Relaxed structures: R-3m CdCl2(0001) on F-43m GaN(110)

7 cells of CdCl2(0001) on 6 of GaN(110), with [10-10] along [1-10]; the film is strained by +0.4% and −4.4% in the plane and +2.2% along its normal. The learned potential PET-MAD placed the film on the substrate, for up to three pairs of terminations. DFT then relaxed up to 6 Å on each side of the interface, with the rest of the substrate held and the rest of the film rigid, and the same atoms of each slab alone.

The interface (28 Cd, 56 Cl, 72 Ga and 72 N atoms), relaxed in r2SCAN+rVV10:
228
Lattice="-6.359 0 0 -3.1795 -13.4896 0 0 0 56" pbc="T T F"
N -6.356 -10.128 7.519
N -3.177 -10.128 7.519
N -6.356 -5.631 7.519
N -3.177 -5.631 7.519
N -6.356 -1.135 7.519
N -3.177 -1.135 7.519
Ga -7.947 -11.024 7.747
Ga -4.767 -11.024 7.747
Ga -4.767 -6.527 7.747
Ga -1.588 -6.527 7.747
Ga -4.767 -2.031 7.747
Ga -1.588 -2.031 7.747
Ga -6.357 -13.474 9.076
Ga -3.178 -13.474 9.076
N -7.947 -12.374 9.116
N -4.768 -12.374 9.116
Ga -6.357 -8.978 9.076
Ga -3.178 -8.978 9.076
N -7.947 -7.877 9.116
N -4.768 -7.877 9.116
Ga -6.357 -4.481 9.076
Ga -3.178 -4.481 9.076
N -4.768 -3.381 9.116
N -1.588 -3.381 9.116
Ga -7.948 -11.232 10.728
Ga -4.768 -11.232 10.728
N -6.358 -10.108 10.701
N -3.179 -10.108 10.701
Ga -4.768 -6.735 10.728
Ga -1.589 -6.735 10.728
N -6.358 -5.611 10.701
N -3.179 -5.611 10.701
Ga -4.768 -2.239 10.728
Ga -1.589 -2.239 10.728
N -6.358 -1.115 10.701
N -3.179 -1.115 10.701
N -7.949 -12.365 12.294
N -4.769 -12.365 12.294
Ga -6.359 -8.993 12.294
Ga -3.18 -8.993 12.294
N -7.949 -7.869 12.294
N -4.769 -7.869 12.294
Ga -6.359 -4.497 12.294
Ga -3.18 -4.497 12.294
N -4.769 -3.372 12.294
N -1.59 -3.372 12.294
Ga -3.179 0 12.294
Ga 0 0 12.294
Ga -7.949 -11.241 13.884
Ga -4.769 -11.241 13.884
N -6.359 -10.117 13.884
N -3.179 -10.117 13.884
Ga -4.769 -6.745 13.884
Ga -1.59 -6.745 13.884
N -6.359 -5.621 13.884
N -3.179 -5.621 13.884
Ga -4.769 -2.248 13.884
Ga -1.59 -2.248 13.884
N -6.359 -1.124 13.884
N -3.179 -1.124 13.884
N -7.949 -12.365 15.474
N -4.769 -12.365 15.474
Ga -6.359 -8.993 15.474
Ga -3.18 -8.993 15.474
N -7.949 -7.869 15.474
N -4.769 -7.869 15.474
Ga -6.359 -4.497 15.474
Ga -3.18 -4.497 15.474
N -4.769 -3.372 15.474
N -1.59 -3.372 15.474
Ga -3.179 0 15.474
Ga 0 0 15.474
Ga -7.949 -11.241 17.063
Ga -4.769 -11.241 17.063
N -6.359 -10.117 17.063
N -3.179 -10.117 17.063
Ga -4.769 -6.745 17.063
Ga -1.59 -6.745 17.063
N -6.359 -5.621 17.063
N -3.179 -5.621 17.063
Ga -4.769 -2.248 17.063
Ga -1.59 -2.248 17.063
N -6.359 -1.124 17.063
N -3.179 -1.124 17.063
N -7.949 -12.365 18.653
N -4.769 -12.365 18.653
Ga -6.359 -8.993 18.653
Ga -3.18 -8.993 18.653
N -7.949 -7.869 18.653
N -4.769 -7.869 18.653
Ga -6.359 -4.497 18.653
Ga -3.18 -4.497 18.653
N -4.769 -3.372 18.653
N -1.59 -3.372 18.653
Ga -3.179 0 18.653
Ga 0 0 18.653
Ga -7.949 -11.244 20.243
Ga -4.769 -11.244 20.243
N -6.359 -10.121 20.236
N -3.18 -10.12 20.239
Ga -4.769 -6.747 20.243
Ga -1.591 -6.747 20.243
N -6.359 -5.625 20.236
N -3.18 -5.623 20.239
Ga -4.769 -2.251 20.243
Ga -1.591 -2.25 20.242
N -6.359 -1.128 20.237
N -3.18 -1.127 20.238
Ga -6.36 -13.484 21.812
Ga -3.18 -13.485 21.81
N -7.95 -12.361 21.829
N -4.769 -12.362 21.826
Ga -6.36 -8.987 21.807
Ga -3.18 -8.99 21.815
N -7.95 -7.865 21.827
N -4.769 -7.865 21.827
Ga -6.36 -4.491 21.806
Ga -3.18 -4.492 21.816
N -4.77 -3.368 21.828
N -1.59 -3.368 21.826
N -6.36 -10.13 23.416
N -3.18 -10.132 23.426
N -6.359 -5.634 23.414
N -3.18 -5.635 23.426
N -6.359 -1.138 23.42
N -3.18 -1.137 23.421
Ga -7.948 -11.232 23.459
Ga -4.772 -11.232 23.455
Ga -4.77 -6.735 23.456
Ga -1.591 -6.735 23.455
Ga -4.768 -2.239 23.458
Ga -1.593 -2.239 23.454
Ga -6.359 -13.289 24.808
Ga -3.18 -13.277 24.795
Ga -6.359 -8.784 24.789
Ga -3.181 -8.788 24.812
Ga -6.359 -4.282 24.783
Ga -3.18 -4.298 24.819
N -7.947 -12.378 25.016
N -4.772 -12.376 25.01
N -7.948 -7.881 25.01
N -4.771 -7.878 25.013
N -4.769 -3.383 25.016
N -1.592 -3.384 25.007
Cl -3.184 -5.165 27.697
Cl -3.177 -1.247 27.711
Cl -6.377 -10.871 27.76
Cl -3.207 -9.078 27.773
Cl -6.417 -7.026 27.805
Cl -3.24 -12.91 27.856
Cl -6.437 -3.21 27.857
Cd -4.246 -3.208 29.144
Cd -7.42 -12.842 29.205
Cd -4.262 -7.078 29.173
Cd -4.274 -10.941 29.288
Cd -7.421 -8.994 29.262
Cd -7.429 -5.147 29.321
Cd -1.085 -1.301 29.356
Cl -8.464 -10.934 30.718
Cl -5.279 -8.977 30.724
Cl -2.157 -7.085 30.706
Cl -5.238 -5.139 30.699
Cl -2.177 -3.232 30.73
Cl -5.239 -1.301 30.716
Cl -5.329 -12.845 30.754
Cl -7.518 -12.853 33.691
Cl -4.338 -10.926 33.691
Cl -7.518 -8.999 33.691
Cl -4.338 -7.072 33.691
Cl -7.518 -5.145 33.691
Cl -4.338 -3.218 33.691
Cl -1.159 -1.291 33.691
Cd -5.378 -12.854 35.17
Cd -8.557 -10.927 35.17
Cd -5.378 -9 35.17
Cd -2.198 -7.073 35.17
Cd -5.378 -5.146 35.17
Cd -2.198 -3.219 35.17
Cd -5.378 -1.292 35.17
Cl -3.238 -12.854 36.65
Cl -6.417 -10.927 36.65
Cl -3.238 -9 36.65
Cl -6.417 -7.073 36.65
Cl -3.238 -5.146 36.65
Cl -6.417 -3.219 36.65
Cl -3.238 -1.291 36.65
Cl -5.398 -12.853 39.608
Cl -8.577 -10.926 39.608
Cl -5.398 -8.999 39.608
Cl -2.218 -7.072 39.608
Cl -5.398 -5.145 39.608
Cl -2.218 -3.218 39.608
Cl -5.398 -1.291 39.608
Cd -3.258 -12.854 41.087
Cd -6.438 -10.927 41.087
Cd -3.258 -9 41.087
Cd -6.438 -7.073 41.087
Cd -3.258 -5.146 41.087
Cd -6.438 -3.219 41.087
Cd -3.258 -1.292 41.087
Cl -7.477 -12.854 42.567
Cl -4.298 -10.927 42.567
Cl -7.477 -9 42.567
Cl -4.298 -7.073 42.567
Cl -7.477 -5.146 42.567
Cl -4.298 -3.219 42.567
Cl -1.118 -1.291 42.567
Cl -3.322 -12.855 45.531
Cl -6.501 -10.928 45.531
Cl -3.322 -9.001 45.531
Cl -6.501 -7.074 45.531
Cl -3.322 -5.147 45.531
Cl -6.501 -3.22 45.531
Cl -3.322 -1.293 45.531
Cd -7.543 -12.857 47.007
Cd -4.364 -10.93 47.007
Cd -7.543 -9.003 47.007
Cd -4.364 -7.076 47.007
Cd -7.543 -5.149 47.007
Cd -4.364 -3.221 47.007
Cd -1.184 -1.294 47.007
Cl -5.408 -12.858 48.49
Cl -8.587 -10.931 48.49
Cl -5.408 -9.004 48.49
Cl -2.228 -7.077 48.49
Cl -5.408 -5.15 48.49
Cl -2.228 -3.222 48.49
Cl -5.408 -1.295 48.49

The strained slab of R-3m CdCl2(0001) alone (28 Cd and 56 Cl atoms), relaxed in r2SCAN+rVV10:
84
Lattice="-6.359 0 0 -3.1795 -13.4896 0 0 0 34.56" pbc="T T F"
Cl -3.2 -12.843 6.906
Cl -6.379 -10.915 6.907
Cl -3.199 -8.988 6.908
Cl -6.378 -7.062 6.909
Cl -3.201 -5.133 6.907
Cl -6.379 -3.205 6.906
Cl -3.199 -1.278 6.906
Cd -7.421 -12.842 8.391
Cd -4.242 -10.916 8.391
Cd -7.422 -8.989 8.391
Cd -4.242 -7.061 8.391
Cd -7.422 -5.135 8.392
Cd -4.242 -3.207 8.391
Cd -1.064 -1.28 8.391
Cl -5.282 -12.843 9.868
Cl -8.464 -10.916 9.868
Cl -5.284 -8.99 9.867
Cl -2.104 -7.062 9.868
Cl -5.283 -5.135 9.868
Cl -2.103 -3.209 9.867
Cl -5.284 -1.28 9.867
Cl -7.49 -12.843 12.855
Cl -4.31 -10.916 12.855
Cl -7.49 -8.989 12.855
Cl -4.31 -7.062 12.855
Cl -7.49 -5.135 12.855
Cl -4.31 -3.208 12.855
Cl -1.131 -1.28 12.855
Cd -5.35 -12.844 14.334
Cd -8.53 -10.917 14.334
Cd -5.35 -8.99 14.334
Cd -2.171 -7.062 14.334
Cd -5.35 -5.135 14.334
Cd -2.171 -3.208 14.334
Cd -5.35 -1.281 14.334
Cl -3.21 -12.844 15.814
Cl -6.39 -10.916 15.814
Cl -3.21 -8.989 15.814
Cl -6.39 -7.062 15.814
Cl -3.21 -5.135 15.814
Cl -6.389 -3.208 15.814
Cl -3.21 -1.281 15.814
Cl -5.37 -12.843 18.772
Cl -8.55 -10.916 18.772
Cl -5.37 -8.989 18.772
Cl -2.191 -7.062 18.772
Cl -5.37 -5.135 18.772
Cl -2.191 -3.208 18.772
Cl -5.37 -1.28 18.772
Cd -3.23 -12.844 20.252
Cd -6.41 -10.917 20.252
Cd -3.23 -8.99 20.252
Cd -6.41 -7.062 20.252
Cd -3.23 -5.135 20.252
Cd -6.41 -3.208 20.252
Cd -3.23 -1.281 20.252
Cl -7.449 -12.844 21.731
Cl -4.27 -10.916 21.731
Cl -7.449 -8.989 21.731
Cl -4.27 -7.062 21.731
Cl -7.449 -5.135 21.731
Cl -4.27 -3.208 21.731
Cl -1.09 -1.281 21.731
Cl -3.294 -12.845 24.695
Cl -6.474 -10.918 24.695
Cl -3.294 -8.991 24.695
Cl -6.474 -7.063 24.695
Cl -3.294 -5.136 24.695
Cl -6.474 -3.209 24.695
Cl -3.294 -1.282 24.695
Cd -7.516 -12.846 26.171
Cd -4.336 -10.919 26.171
Cd -7.516 -8.992 26.171
Cd -4.336 -7.065 26.171
Cd -7.516 -5.138 26.171
Cd -4.336 -3.211 26.171
Cd -1.157 -1.284 26.171
Cl -5.38 -12.847 27.654
Cl -8.56 -10.92 27.654
Cl -5.38 -8.993 27.654
Cl -2.201 -7.066 27.654
Cl -5.38 -5.139 27.654
Cl -2.201 -3.212 27.654
Cl -5.38 -1.285 27.654
